Relaxed point defects in Pr4Th3Ni3 (P63mc)

Each is one defect in a periodic cell, named by the atoms that it adds and removes. Nearby atoms may have rearranged, and its site needn't be the most stable one. Unless it was free, the lattice is the bulk crystal's, which may come from another functional.

One interstitial N atom (NNi6Pr8Th6), relaxed in r2SCAN with the lattice free:
21
Lattice="0 0 -6.332 -4.9519 -8.5769 0 -4.9519 8.5769 0" pbc="T T T"
Pr -4.951 -2.857 -6.059
Pr -4.951 0.633 -5.948
Pr -6.88 3.974 -5.948
Pr -3.022 3.974 -5.948
Th -4.951 -6.519 -4.648
Th -8.122 -1.026 -4.648
Th -1.779 -1.026 -4.648
Ni -7.211 1.556 -4.433
Ni -2.69 1.556 -4.433
Ni -4.951 5.471 -4.433
Pr -4.951 2.861 -2.953
N -4.951 -8.575 -2.933
Pr -6.857 -3.957 -2.764
Pr -3.045 -3.957 -2.764
Pr -4.951 -0.657 -2.764
Th -8.111 1.037 -1.599
Th -1.791 1.037 -1.599
Th -4.951 6.509 -1.599
Ni -4.951 -5.485 -1.22
Ni -7.227 -1.543 -1.22
Ni -2.675 -1.543 -1.22
